Relaxed point defects in Sc2IrO6 (P42/mnm)

Each is one defect in a periodic cell, named by the atoms that it adds and removes. Nearby atoms may have rearranged, and its site needn't be the most stable one. Unless it was free, the lattice is the bulk crystal's, which may come from another functional.

One interstitial He atom (HeIr4O24Sc8), relaxed in r2SCAN with the lattice free:
37
Lattice="-4.6954 -4.7941 0 14.0944 4.7859 0 4.6954 4.7941 9.3481" pbc="T T T"
O 5.616 -0.831 1.336
O 8.409 0.861 1.336
O 0.832 -0.916 1.358
O 3.794 0.954 1.358
Sc 6.982 2.361 1.469
Sc 11.739 2.462 1.469
He 2.313 0.019 2.782
Sc 4.711 -0.026 3.047
Sc 14.009 4.85 3.047
O 6.109 1.496 3.171
O 10.629 1.727 3.17
O 8.091 3.097 3.17
O 12.611 3.328 3.171
O 1.035 -0.958 4.528
O 3.59 0.996 4.528
Ir 7.044 2.391 4.597
Ir 11.677 2.433 4.597
O 10.404 3.895 4.675
O 13.012 5.723 4.675
O -1.428 -1.557 6.047
O 6.054 1.595 6.047
O 7.952 3.302 6.012
O 15.463 6.316 6.012
Sc -0.002 -0.054 6.153
Sc 9.323 4.886 6.153
Sc 7.063 2.415 7.707
Sc 16.352 7.203 7.707
O 10.235 3.924 7.819
O 13.18 5.694 7.819
O 3.696 0.904 7.853
O 5.625 3.928 7.853
O 10.703 6.217 9.222
O 17.408 8.195 9.222
O 8.022 3.414 9.317
Ir 9.35 4.828 9.266
Ir 14.066 4.79 9.266
O 15.393 6.204 9.317
